Relaxed structures from a DFT study of one CH4 molecule in hydrogenated amorphous carbon (a-C:H) with 36% H (modelled as C96H54)

They can include metastable forms, forms that only their symmetry keeps from distorting, and reference structures, such as a clean host or a free molecule. Many lattices were held, and may come from another functional. Learned potentials proposed many of the starting structures, and made any amorphous part.

A cell of the film with one added CH4 (97 C and 58 H atoms), relaxed in r2SCAN+rVV10:
155
Lattice="10.3738 -0.4074 0.0227 -0.4017 10.5563 0.1752 0.0237 0.1785 10.1646" pbc="T T T"
C 5.766 2.311 0.231
C 5.152 7.204 0.191
C 5.975 4.812 0.251
H 1.231 9.32 0.292
C 3.74 9.297 0.325
C 4.983 3.674 0.385
C 4.96 1.026 0.641
C 3.393 1.38 0.553
H 9.665 6.026 0.689
C 0.775 2.179 0.826
C 6.179 6.198 0.835
H 10.14 2.181 0.897
H 6.657 2.387 0.857
H 7.195 8.936 0.882
H 2.104 6.336 0.979
C 8.721 6.455 1.026
H 2.834 0.586 1.061
C 3.174 6.22 1.128
H 3.018 9.657 1.055
C 4.551 8.307 1.157
C 3.066 2.625 1.262
H 1.299 7.867 1.294
H 0.742 1.222 1.365
C 1.819 3.047 1.453
C 4.091 3.626 1.561
H 1.091 5.066 1.945
C 6.9 8.937 1.935
C 5.364 0.308 1.998
C 3.311 4.886 1.991
H 7.329 1.167 2.104
C 3.721 7.359 2.09
C 5.414 9.283 2.078
C 8.588 7.024 2.234
H -0.263 9.493 2.197
C 1.85 4.339 2.254
C 1.457 8.269 2.28
H 4.727 3.29 2.387
C 6.169 6.425 2.374
H 7.538 9.673 2.426
H 4.466 0.281 2.637
C 7.214 7.57 2.631
H 9.611 0.012 2.701
H 9.217 1.726 2.748
C 6.483 0.991 2.774
H 6.589 5.533 2.864
C 2.624 8.034 2.896
C 0.239 8.832 2.914
H 9.466 4.556 2.993
C 4.718 6.652 3.062
C 9.746 7.192 3.139
H 5.181 9.002 3.108
C 9.576 0.892 3.336
C 3.983 5.267 3.34
H 8.195 3.134 3.352
H 6.854 0.232 3.48
H 4.837 4.61 3.539
H 1.375 0.035 3.681
H 0.204 1.523 3.673
C 6.322 2.175 3.687
H 7.24 7.785 3.708
C 1.796 4.13 3.776
H 2.078 3.072 3.941
C -0.117 6.656 3.914
C 7.332 3.009 3.985
C 9.797 4.857 3.994
H 8.902 0.707 4.173
C 0.604 9.602 4.165
H -0.04 3.303 4.322
C 2.743 8.357 4.33
H 4.449 2.98 4.409
C 2.946 4.895 4.408
C 4.894 7.281 4.409
C 0.451 4.264 4.502
H 0.764 6.895 4.507
H 8.914 4.785 4.626
C 5.25 2.303 4.724
H -0.276 9.785 4.786
H 4.751 1.352 4.931
H 5.813 7.044 4.946
C 1.722 9.023 4.959
C 3.91 7.93 5.064
C 7.313 3.509 5.41
H 9.013 2.216 5.486
H 7.266 4.601 5.527
H 5.552 10.334 5.606
C 3.078 4.685 5.746
H 5.044 5.467 5.796
C 6.036 2.848 5.948
H 8.795 6.729 5.851
C 0.633 4.257 5.993
C 6.694 0.256 6.06
H 3.681 10.373 6.089
C 8.531 2.879 6.206
H 7.75 9.24 6.177
C 1.826 9.444 6.338
C 1.901 4.214 6.549
C 4.378 4.947 6.488
C 4.033 8.316 6.524
C 7.453 10.224 6.542
H 9.664 0.727 6.565
H 3.781 2.042 6.558
H 5.101 8.541 6.691
C 6.499 1.575 6.751
C 9.723 3.746 6.838
C 8.537 6.275 6.804
H -0.232 9.547 6.8
C 3.26 9.617 6.769
C 5.16 3.657 6.96
C 0.78 9.759 7.136
C 8.767 0.534 7.181
H 2.476 1.168 7.291
C 7.924 1.88 7.268
C 9.109 5.045 7.35
C 4.298 2.483 7.405
C 4.063 5.879 7.637
C 3.704 7.289 7.593
H 7.075 7.683 7.609
C 7.638 6.758 7.693
C 5.468 1.575 7.935
C 2.076 3.626 7.911
H 9.793 1.964 7.975
C 2.65 0.62 8.215
C 9.989 3 8.17
C 3.365 10.131 8.182
C 5.71 3.884 8.393
C 9.301 -0.084 8.5
C 5 0.28 8.511
C 3.347 2.983 8.499
H 8.954 9.385 8.513
C 1.017 10.314 8.527
C 0.987 3.222 8.599
C 8.636 4.858 8.603
C 7.732 2.377 8.713
C 6.226 2.538 8.917
C 4.026 5.461 8.925
C 7.597 5.892 8.93
C 3.378 7.676 8.854
C 0.361 0.636 9.068
C 8.814 3.459 9.086
C 6.436 4.971 9.137
C 4.346 4.027 9.18
C 2.998 9.034 9.241
H 8.544 0.003 9.287
C 2.734 1.74 9.298
H 0.916 8.241 9.257
H 8.007 1.555 9.378
C 1.459 9.176 9.442
C 1.179 2.039 9.51
H 5.646 7.845 9.482
C 4.99 0.089 9.834
C 3.852 6.624 9.883
H 7.534 7.755 9.948
H 0.243 0.183 10.059
H 9.02 3.413 10.159
C 7.584 6.71 10.27

A cell of the film with one added CH4 (97 C and 58 H atoms), relaxed in r2SCAN+rVV10:
155
Lattice="10.3738 -0.4074 0.0227 -0.4017 10.5563 0.1752 0.0237 0.1785 10.1646" pbc="T T T"
C 5.783 2.348 0.224
C 5.982 4.849 0.217
C 5.142 7.238 0.176
C 3.754 9.339 0.326
H 1.287 9.408 0.338
C 4.997 3.712 0.367
C 4.986 1.063 0.638
C 3.407 1.427 0.554
H 9.642 5.983 0.604
C 0.768 2.244 0.835
C 6.177 6.233 0.796
H 7.216 8.925 0.821
H 10.138 2.265 0.901
H 6.675 2.429 0.85
C 8.711 6.436 0.943
H 2.091 6.401 0.976
H 2.846 0.648 1.081
C 3.162 6.277 1.121
H 3.039 9.706 1.06
C 3.071 2.695 1.22
C 4.557 8.344 1.153
H 1.246 8.025 1.331
H 0.715 1.297 1.402
C 1.827 3.121 1.416
C 4.098 3.684 1.54
H 1.105 5.134 1.932
C 6.942 8.939 1.878
C 5.43 0.317 1.978
C 3.317 4.946 1.976
C 5.461 9.299 2.046
H 7.424 1.157 2.112
C 3.705 7.415 2.09
C 1.861 4.403 2.233
C 8.585 6.973 2.162
C 6.168 6.457 2.341
C 1.405 8.334 2.349
H 7.605 9.671 2.348
H 4.721 3.337 2.373
H 10 9.11 2.438
H 4.553 0.283 2.633
C 7.241 7.574 2.58
C 6.562 0.964 2.765
H 6.57 5.556 2.83
H 9.488 4.377 2.904
C 2.58 8.053 2.932
C 4.714 6.708 3.048
C 0.147 8.771 3.03
C 9.734 7.068 3.064
H 5.247 9.021 3.082
H 1.535 1.285 3.269
C 3.987 5.325 3.328
H 3.232 1.732 3.436
H 8.374 2.846 3.435
H 6.918 0.186 3.456
H 4.839 4.668 3.529
H 2.748 0.047 3.664
C 6.398 2.137 3.683
C 1.824 4.179 3.747
H 7.293 7.794 3.655
C 2.456 1.081 3.813
C -0.118 6.512 3.799
H 2.173 3.161 3.894
C 9.796 4.718 3.899
C 7.453 2.889 4.003
H 0.067 3.173 4.286
H 4.541 3.037 4.374
C 2.952 4.957 4.398
H 0.753 6.75 4.408
C 4.897 7.354 4.39
C 2.676 8.304 4.384
C 0.472 4.186 4.461
H 8.904 4.678 4.514
C 0.323 9.255 4.457
H 0.194 10.337 4.545
C 5.312 2.334 4.7
H 2.295 1.261 4.881
H 4.782 1.405 4.914
H 5.832 7.151 4.913
C 3.9 7.961 5.07
H 9.887 8.421 5.085
C 1.629 8.879 5.075
C 7.39 3.468 5.394
H 9.061 2.159 5.509
H 7.361 4.564 5.454
H 5.567 10.35 5.604
C 3.091 4.717 5.73
H 5.055 5.51 5.786
H 8.75 6.666 5.753
C 6.082 2.863 5.932
C 0.646 4.237 5.962
C 6.709 0.262 6.067
H 3.61 10.387 6.071
C 8.574 2.847 6.209
H 7.752 9.234 6.207
C 1.801 9.377 6.417
H 3.798 2.058 6.539
C 1.912 4.228 6.526
C 4.392 4.979 6.475
C 4.038 8.345 6.526
H 9.675 0.699 6.603
C 7.458 10.219 6.568
C 6.519 1.586 6.749
C 8.515 6.248 6.727
H 5.103 8.579 6.688
C 9.741 3.735 6.817
C 3.24 9.628 6.778
C 5.183 3.681 6.938
H -0.246 9.464 6.929
C 8.772 0.524 7.215
C 0.767 9.728 7.215
H 2.459 1.19 7.294
C 7.944 1.876 7.279
C 9.108 5.039 7.3
C 4.314 2.505 7.384
H 7.042 7.662 7.506
C 4.067 5.909 7.631
C 7.618 6.748 7.611
C 3.709 7.32 7.591
C 5.479 1.6 7.924
C 2.084 3.647 7.896
H 9.806 1.978 7.988
C 2.645 0.647 8.22
C 10.002 3.019 8.164
C 3.363 10.161 8.183
C 5.717 3.907 8.373
C 9.299 -0.069 8.547
C 5.002 0.312 8.503
C 3.358 3.007 8.483
C 0.998 3.248 8.593
C 8.636 4.878 8.556
H 8.95 9.396 8.587
C 1.018 10.342 8.568
C 7.744 2.401 8.711
C 6.237 2.567 8.906
C 4.023 5.489 8.917
C 7.59 5.911 8.868
C 3.374 7.708 8.851
C 0.363 0.665 9.103
C 8.823 3.492 9.068
C 6.438 4.996 9.102
C 4.354 4.054 9.162
H 8.545 0.04 9.333
C 2.742 1.772 9.297
C 3.005 9.068 9.25
H 8.015 1.593 9.394
H 0.915 8.294 9.355
C 1.18 2.073 9.521
H 5.626 7.891 9.467
C 1.477 9.226 9.495
C 5 0.129 9.826
C 3.842 6.659 9.876
H 7.539 7.784 9.878
H 0.252 0.224 10.101
H 9.023 3.468 10.142
C 7.577 6.739 10.199

A cell of the film with one added CH4 (97 C and 58 H atoms), relaxed in r2SCAN+rVV10:
155
Lattice="10.3738 -0.4074 0.0227 -0.4017 10.5563 0.1752 0.0237 0.1785 10.1646" pbc="T T T"
C 5.771 2.346 0.183
C 5.965 4.838 0.202
C 5.168 7.23 0.156
C 4.977 3.703 0.334
C 3.787 9.335 0.293
H 1.394 9.617 0.323
C 3.408 1.408 0.52
C 4.985 1.059 0.6
H 9.659 5.972 0.726
C 0.76 2.22 0.813
H 6.666 2.434 0.803
C 6.183 6.215 0.798
H 7.227 8.931 0.834
H 10.135 2.252 0.89
H 2.856 0.615 1.036
H 2.114 6.391 0.973
C 8.717 6.424 1.021
H 3.087 9.703 1.038
C 3.183 6.271 1.101
C 4.582 8.337 1.121
C 3.074 2.656 1.224
H 1.269 7.952 1.255
H 0.7 1.269 1.372
C 1.827 3.08 1.412
C 4.096 3.664 1.517
C 5.412 0.327 1.948
H 1.098 5.098 1.903
C 6.937 8.951 1.888
C 3.317 4.927 1.951
C 5.453 9.307 2.032
H 7.403 1.172 2.066
C 3.723 7.412 2.056
C 1.86 4.372 2.207
C 8.584 7.018 2.216
C 1.435 8.34 2.245
H -0.337 9.524 2.196
H 4.74 3.334 2.339
C 6.165 6.453 2.341
H 7.596 9.681 2.366
H 4.525 0.308 2.603
C 7.221 7.589 2.599
C 6.543 0.983 2.723
H 6.574 5.561 2.84
H 9.481 4.544 2.913
C 2.61 8.107 2.851
C 0.2 8.871 2.897
C 4.707 6.698 3.031
C 9.75 7.191 3.111
H 5.222 9.031 3.064
C 3.977 5.308 3.304
H 6.906 0.216 3.424
H 8.331 2.92 3.365
H 4.835 4.657 3.506
C 6.369 2.159 3.63
H 1.176 0.133 3.723
C 1.809 4.141 3.721
H 7.237 7.812 3.674
C 7.414 2.93 3.945
H 2.117 3.089 3.872
C 9.811 4.837 3.916
C -0.09 6.639 3.851
H -0.019 3.256 4.221
C 0.522 9.646 4.164
H 4.494 3.026 4.313
C 2.715 8.432 4.289
C 0.452 4.232 4.428
C 2.939 4.921 4.366
H 0.801 6.867 4.434
C 4.869 7.335 4.375
H 8.921 4.775 4.537
C 5.273 2.333 4.643
H 4.747 1.395 4.842
H 10.007 9.305 4.825
H 5.782 7.1 4.924
C 1.69 9.095 4.927
C 3.883 7.989 5.023
C 7.357 3.473 5.347
H 9.014 2.135 5.436
H 7.337 4.567 5.436
H 5.539 10.351 5.539
C 3.067 4.699 5.701
H 5.021 5.507 5.75
H 8.702 6.683 5.75
C 6.048 2.863 5.884
C 0.62 4.226 5.925
C 6.676 0.259 6.011
C 8.541 2.825 6.146
H 7.709 9.223 6.144
H 3.663 10.421 6.059
C 1.81 9.482 6.318
C 4.364 4.979 6.445
H 9.64 0.688 6.534
H 3.78 2.069 6.501
C 1.888 4.196 6.487
C 4.021 8.365 6.484
C 7.422 10.209 6.509
H 5.088 8.596 6.638
C 6.488 1.582 6.697
C 8.465 6.238 6.712
C 3.246 9.662 6.738
C 9.701 3.71 6.763
H -0.238 9.526 6.828
C 5.161 3.687 6.904
C 0.775 9.752 7.149
C 8.743 0.51 7.152
H 2.469 1.206 7.25
C 7.914 1.861 7.222
C 9.008 4.99 7.236
C 4.296 2.509 7.35
C 4.048 5.921 7.598
C 7.626 6.766 7.639
C 3.714 7.338 7.56
H 7.09 7.707 7.569
C 5.459 1.605 7.882
H 9.782 1.951 7.928
C 2.063 3.612 7.852
H 1 6.006 7.884
C 9.976 2.991 8.111
C 2.644 0.664 8.176
C 3.362 10.175 8.151
C 5.702 3.914 8.339
C 9.285 -0.084 8.478
C 4.998 0.32 8.466
C 3.342 3.006 8.45
C 0.975 3.211 8.543
C 8.559 4.819 8.496
H 8.956 9.384 8.505
C 1.022 10.356 8.519
C 7.719 2.372 8.662
C 3.39 7.729 8.824
C 6.219 2.567 8.862
C 4.007 5.496 8.886
C 7.59 5.898 8.874
C 0.76 6.281 8.907
H -0.052 7.004 8.889
C 0.345 0.658 9.05
C 8.793 3.451 9.021
C 4.334 4.057 9.129
C 6.418 5 9.085
C 3.012 9.088 9.227
H 8.53 0.001 9.266
H 7.974 1.549 9.333
C 2.733 1.769 9.267
H 1.65 6.712 9.341
H 5.665 7.869 9.448
C 1.164 2.058 9.49
H 0.472 5.396 9.468
H 0.878 8.441 9.522
C 1.503 9.323 9.513
C 5.021 0.126 9.788
C 3.861 6.666 9.851
H 7.575 7.748 9.918
H 0.216 0.203 10.038
H 9 3.439 10.095
C 7.601 6.702 10.236

A cell of the film with one added CH4 (97 C and 58 H atoms), relaxed in r2SCAN+rVV10:
155
Lattice="10.3738 -0.4074 0.0227 -0.4017 10.5563 0.1752 0.0237 0.1785 10.1646" pbc="T T T"
C 7.605 6.453 0.16
C 5.181 7.141 0.23
C 5.776 2.248 0.301
C 6 4.745 0.314
H 1.178 9.104 0.26
C 5 3.613 0.444
C 3.734 9.228 0.361
C 3.41 1.315 0.617
C 4.965 0.962 0.697
H 9.719 5.994 0.758
H 7.071 8.782 0.793
C 0.786 2.115 0.915
H 6.66 2.317 0.94
C 6.213 6.134 0.884
H 10.155 2.133 0.986
H 2.137 6.262 1.012
H 2.848 0.519 1.118
C 8.772 6.422 1.088
H 2.998 9.578 1.083
C 3.206 6.148 1.168
C 4.556 8.242 1.19
C 3.084 2.559 1.327
H 1.323 7.746 1.342
H 0.733 1.162 1.469
C 1.839 2.982 1.528
C 4.109 3.562 1.619
C 6.885 8.87 1.863
C 5.37 0.24 2.037
C 3.336 4.822 2.043
H 1.116 5.008 1.994
C 3.752 7.287 2.125
C 5.417 9.221 2.095
H 7.385 1.025 2.196
H -0.181 9.478 2.157
H 7.561 9.645 2.204
C 1.874 4.283 2.312
C 8.633 7.03 2.28
C 1.503 8.207 2.299
H 4.747 3.225 2.444
C 6.209 6.377 2.411
C 7.234 7.551 2.632
H 4.479 0.209 2.687
C 6.496 0.893 2.826
H 6.649 5.503 2.916
C 2.671 7.981 2.92
C 0.32 8.86 2.914
H 9.484 4.571 3.054
C 4.754 6.592 3.1
H 5.223 8.93 3.131
C 9.79 7.23 3.208
C 4.013 5.207 3.388
H 8.832 9.834 3.416
H 1.47 10.537 3.437
H 6.783 0.122 3.541
H 8.37 2.808 3.475
H 4.867 4.55 3.587
C 6.388 2.072 3.743
H 7.23 7.796 3.696
C 1.816 4.086 3.832
H 2.085 3.027 4.006
C -0.083 6.677 3.98
C 0.879 9.787 4
C 7.457 2.813 4.065
C 9.829 4.865 4.054
H -0.042 3.275 4.327
C 2.81 8.339 4.34
C 4.927 7.215 4.45
H 7.377 9.567 4.397
C 8.422 9.834 4.417
H 4.523 2.934 4.455
C 0.466 4.229 4.547
C 2.975 4.838 4.463
H 0.795 6.913 4.579
H 0.156 10.354 4.564
H 8.936 0.268 4.677
H 8.944 4.788 4.684
C 5.311 2.243 4.771
C 1.837 9.114 4.917
H 4.792 1.299 4.966
H 5.847 6.974 4.986
H 8.935 9.092 5.023
C 3.942 7.864 5.1
C 7.407 3.366 5.469
H 7.385 4.462 5.541
H 9.093 2.053 5.614
C 3.112 4.613 5.799
H 5.078 5.394 5.836
H 5.528 10.232 5.788
H 8.772 6.614 5.892
C 6.093 2.765 6.007
C 0.659 4.175 6.045
H 3.754 10.322 6.146
C 6.661 0.145 6.258
C 8.589 2.747 6.298
C 1.871 9.47 6.323
C 4.418 4.875 6.535
H 3.823 1.978 6.613
C 1.928 4.139 6.6
C 4.052 8.252 6.56
H 9.572 0.496 6.701
H 5.12 8.469 6.733
H 7.563 9.028 6.688
H -0.2 9.626 6.738
C 6.52 1.509 6.841
C 3.297 9.571 6.805
C 9.757 3.646 6.903
C 8.541 6.165 6.853
C 7.328 10.062 6.904
C 5.206 3.592 7.015
C 0.81 9.779 7.111
C 8.717 0.403 7.393
H 2.517 1.126 7.355
C 7.943 1.785 7.381
C 9.133 4.944 7.404
C 4.332 2.424 7.463
C 3.731 7.221 7.628
C 4.1 5.812 7.678
H 7.047 7.538 7.673
C 7.651 6.643 7.753
C 5.487 1.523 8.013
H 9.831 1.87 8.037
C 2.101 3.553 7.969
C 10.022 2.909 8.236
C 3.392 10.071 8.224
C 2.68 0.561 8.269
C 5.742 3.818 8.456
C 1.041 10.26 8.545
C 5.016 0.224 8.57
C 3.375 2.923 8.556
C 9.328 -0.151 8.703
C 1.017 3.147 8.666
C 8.675 4.767 8.664
H 8.968 9.312 8.738
C 7.752 2.307 8.809
C 3.416 7.608 8.889
C 6.246 2.477 8.995
C 4.062 5.398 8.967
C 7.64 5.795 8.997
H 0.968 8.129 9.107
C 0.419 0.569 9.156
C 8.852 3.376 9.159
C 4.373 3.967 9.233
C 6.471 4.892 9.205
C 3.019 8.963 9.263
C 2.762 1.677 9.364
C 1.468 9.06 9.399
H 8.628 -0.038 9.538
H 8.01 1.493 9.488
H 5.679 7.784 9.524
C 1.206 1.969 9.588
C 4.992 0.026 9.888
C 3.887 6.558 9.921
H 7.578 7.664 9.973
H 9.069 3.34 10.228
H -0.019 10.652 10.318

A cell of the film with one added CH4 (97 C and 58 H atoms), relaxed in r2SCAN+rVV10:
155
Lattice="10.5787 -0.1327 0.0461 -0.1333 10.3757 0.0288 0.0463 0.0286 10.0844" pbc="T T T"
C 0.4 3.86 0.123
C 8.767 4.681 0.08
C 3.675 1.167 0.178
C 4.029 6.942 0.173
H 6.415 7.839 0.314
H 5.6 3.554 0.435
H 4.933 6.362 0.372
C 10.253 1.008 0.494
C 2.923 3.515 0.516
C 1.516 6.79 0.459
C 8.552 9.327 0.526
C 8.027 2.478 0.636
C 1.481 3.016 0.648
C 2.83 6.037 0.623
C 0.033 6.362 0.626
H 5.636 0.604 0.763
C 1.257 1.67 0.777
C 7.667 3.94 0.821
C 10.124 4.79 0.808
C 2.525 0.863 0.925
H 7.169 1.848 0.892
C 4.079 8.297 0.906
C 2.646 8.813 0.918
C 9.656 10.01 0.947
H 8.389 8.387 1.049
H 0.652 8.557 1.05
C 9.272 1.921 1.356
C 1.511 7.969 1.379
H 4.5 4.482 1.642
H 3.014 5.776 1.646
H 10.215 6.703 1.578
H 9.843 2.711 1.829
H 7.509 4.295 1.848
H 10.163 9.621 1.826
C 2.442 10.027 1.754
H 4.452 2.758 1.868
C 3.824 3.654 1.862
H 9.996 4.585 1.881
H 4.566 8.267 1.885
H 8.922 1.306 2.194
H 6.79 0.177 2.737
H 9.054 8.378 2.666
H 1.209 5.43 2.821
C 1.269 7.684 2.877
H 0.207 7.804 3.064
C 2.264 9.914 3.098
H 6.339 1.854 3.151
C 1.717 6.323 3.175
C 3.45 3.801 3.332
H 6.563 7.937 3.274
H 7.369 6.375 3.376
C 6.297 0.811 3.48
H 2.246 0.458 3.636
H 5.251 0.506 3.589
C 8.678 8.086 3.631
C 2.904 6.274 3.774
C 7.365 7.393 3.799
H 3.548 2.865 3.889
H 4.205 8.047 3.904
C 2.045 8.588 3.857
C 3.391 4.907 4.103
C 3.27 7.682 4.347
H 6.826 0.705 4.429
H 9.534 5.435 4.387
H 9.841 2.856 4.459
H 5.183 6.069 4.563
H 8.126 3.157 4.704
C 9.266 8.395 4.789
C 9.123 3.333 5.142
H 5.611 8.874 5.076
C 10.387 9.299 5.109
C 1.225 8.903 5.197
C 9.356 4.829 5.276
H 1.536 5.394 5.321
C 7.166 7.386 5.329
H 0.586 6.869 5.434
C 3.604 4.973 5.595
C 4.906 5.886 5.606
H 7.099 6.355 5.664
C 10.121 0.018 5.806
C 3.469 7.78 5.949
C 5.967 8.187 5.855
H 5.696 5.257 5.999
C 8.428 7.969 5.954
C 2.119 9.81 5.987
H 4.563 3.029 6.052
C 2.265 5.503 6.112
C 1.012 7.588 6.136
C 0.519 1.141 6.188
C 1.823 0.768 6.272
C 4.858 7.232 6.33
C 8.76 0.113 6.379
C 3.262 9.203 6.404
H 5.624 0.493 6.509
H 0.805 3.242 6.466
C 3.979 3.847 6.464
C 9.223 5.347 6.511
H 2.552 1.493 6.634
C 9.23 2.771 6.578
H 6.772 3.837 6.588
C 2.357 6.922 6.635
C 7.923 9.319 6.62
H 7.356 1.672 6.761
C 0.104 2.468 6.808
H 1.869 4.875 6.909
C 9.184 6.903 6.89
C 8.401 1.48 6.993
C 6.471 9.034 7.082
H 5.764 2.254 7.17
C -0.061 7.766 7.215
H 10.25 8.696 7.317
C 8.762 4.114 7.428
C 5.477 10.203 7.411
C 7.234 4.154 7.526
C 4.009 9.754 7.572
H 6.944 5.192 7.692
H 3.629 0.311 7.809
C 3.81 3.978 7.806
H 8.619 6.881 7.811
C 5.202 7.061 7.87
H 5.485 6.021 8.034
C 2.761 6.662 8.185
C 6.373 8.004 8.244
C 5.686 2.241 8.254
C 0.306 2.29 8.314
H 7.28 7.411 8.26
H 1.354 2.036 8.489
H 10.311 0.073 8.616
C 8.507 1.339 8.575
C 4.359 2.871 8.615
C 3.097 5.083 8.553
C 0.361 7.401 8.583
C 5.931 0.752 8.672
C 6.811 3.264 8.729
C 4.011 7.351 8.708
C 3.808 8.858 8.805
C 9.116 3.828 8.899
C 7.4 0.422 9.024
C 10.011 1.056 9.001
C 10.485 3.355 9.107
C 1.734 7.4 9.114
H 1.752 9.679 9.127
C 8.143 2.633 9.195
C 2.403 8.856 9.437
H 9.019 7.106 9.477
C 10.074 6.928 9.572
C 6.28 8.66 9.66
C 3.716 2.525 9.757
H 6.182 5.099 9.802
C 7.444 9.66 9.757
C 2.957 4.863 9.878
H 8.393 5.676 9.924
C 4.816 9.22 9.935
C 5.025 0.367 10.006
C 6.472 4.067 10.016

A cell of the film with one added CH4 (97 C and 58 H atoms), relaxed in r2SCAN+rVV10:
155
Lattice="10.5787 -0.1327 0.0461 -0.1333 10.3757 0.0288 0.0463 0.0286 10.0844" pbc="T T T"
C 0.404 3.86 0.11
C 8.763 4.674 0.098
C 3.681 1.169 0.175
C 4.024 6.944 0.172
H 6.411 7.837 0.322
H 4.931 6.367 0.371
C 10.255 1.002 0.474
C 2.931 3.516 0.504
H 5.616 3.508 0.452
C 1.514 6.787 0.457
C 8.558 9.32 0.52
C 8.025 2.466 0.644
C 1.49 3.007 0.607
C 2.827 6.033 0.618
C 0.032 6.357 0.624
C 1.262 1.662 0.726
H 5.641 0.598 0.774
C 7.669 3.926 0.839
C 10.13 4.785 0.81
C 2.527 0.862 0.912
H 7.17 1.835 0.906
C 4.07 8.297 0.908
C 2.636 8.813 0.916
C 9.666 10.004 0.93
H 8.4 8.379 1.044
H 0.644 8.549 1.051
C 9.278 1.91 1.344
C 1.507 7.966 1.38
H 4.548 4.493 1.549
H 3.013 5.766 1.639
H 10.211 6.701 1.573
H 9.845 2.709 1.802
H 4.511 2.772 1.815
C 3.891 3.672 1.833
H 10.18 9.616 1.805
C 2.441 10.028 1.752
H 7.511 4.274 1.869
H 10.01 4.581 1.884
H 4.552 8.263 1.889
H 8.943 1.297 2.189
H 9.059 8.394 2.668
H 1.248 5.436 2.799
C 1.275 7.682 2.879
H 1.932 2.31 3.1
H 0.659 3.521 3.13
H 0.212 7.79 3.073
C 2.282 9.908 3.098
C 1.742 6.327 3.172
C 3.631 3.86 3.319
H 6.564 7.984 3.277
H 7.342 6.409 3.363
C 1.061 2.649 3.644
C 8.679 8.099 3.63
H 2.303 0.439 3.658
H 0.327 1.841 3.654
C 2.927 6.292 3.772
C 7.358 7.423 3.795
H 3.828 2.95 3.887
H 4.211 8.072 3.912
C 2.049 8.589 3.858
C 3.466 4.948 4.087
H 9.491 2.828 4.395
H 9.419 5.42 4.379
C 3.277 7.696 4.351
H 5.215 6.104 4.576
H 1.346 2.93 4.653
C 9.265 8.401 4.79
H 7.874 3.237 4.91
H 5.612 8.903 5.092
C 10.385 9.303 5.114
C 8.94 3.343 5.179
C 1.223 8.905 5.2
C 9.263 4.824 5.279
H 1.572 5.395 5.295
C 7.162 7.406 5.326
H 0.588 6.862 5.429
C 3.646 4.995 5.586
C 4.931 5.914 5.616
H 7.096 6.373 5.652
C 10.111 0.017 5.815
C 5.968 8.206 5.864
H 5.724 5.293 6.011
C 3.472 7.791 5.951
C 8.426 7.977 5.954
C 2.108 9.811 6.004
H 4.602 3.046 6.051
C 2.293 5.506 6.093
C 1.013 7.582 6.131
C 0.5 1.136 6.213
C 1.802 0.761 6.31
C 4.862 7.251 6.338
C 8.75 0.116 6.383
C 3.257 9.21 6.413
H 5.628 0.495 6.517
H 0.759 3.256 6.466
C 4.011 3.864 6.455
C 9.198 5.35 6.518
C 9.18 2.772 6.589
H 6.738 3.879 6.624
C 2.362 6.923 6.629
C 7.92 9.322 6.626
H 2.531 1.487 6.672
H 7.331 1.652 6.778
C 0.066 2.473 6.797
H 1.897 4.868 6.882
C 9.18 6.907 6.888
C 8.378 1.476 7.008
C 6.472 9.04 7.093
H 5.777 2.253 7.176
C -0.061 7.761 7.212
H 10.257 8.692 7.315
C 8.741 4.12 7.448
C 5.476 10.206 7.42
C 7.218 4.172 7.56
C 4.007 9.759 7.58
H 3.629 0.317 7.818
C 3.822 3.984 7.797
H 6.94 5.209 7.753
H 8.617 6.894 7.811
C 5.201 7.071 7.875
H 5.48 6.03 8.034
C 2.761 6.664 8.18
C 5.688 2.24 8.259
C 0.282 2.298 8.302
H 7.278 7.413 8.268
C 6.372 8.008 8.253
H 1.332 2.046 8.461
C 3.102 5.086 8.543
H 10.303 0.078 8.597
C 8.497 1.335 8.581
C 4.362 2.873 8.607
C 0.36 7.393 8.579
C 5.931 0.753 8.681
C 6.805 3.263 8.745
C 4.008 7.356 8.709
C 3.804 8.862 8.81
C 9.104 3.828 8.912
C 7.395 0.419 9.035
C 10 1.055 8.991
C 10.472 3.357 9.103
C 1.732 7.399 9.111
H 1.745 9.678 9.125
C 8.135 2.629 9.204
C 2.397 8.857 9.436
H 9.017 7.084 9.467
C 10.073 6.915 9.566
C 3.722 2.526 9.748
C 6.278 8.659 9.669
H 6.155 5.076 9.839
C 7.442 9.657 9.764
C 2.959 4.863 9.867
C 4.812 9.221 9.941
C 5.027 0.367 10.015
C 6.47 4.048 10.038
H 8.386 5.67 9.953
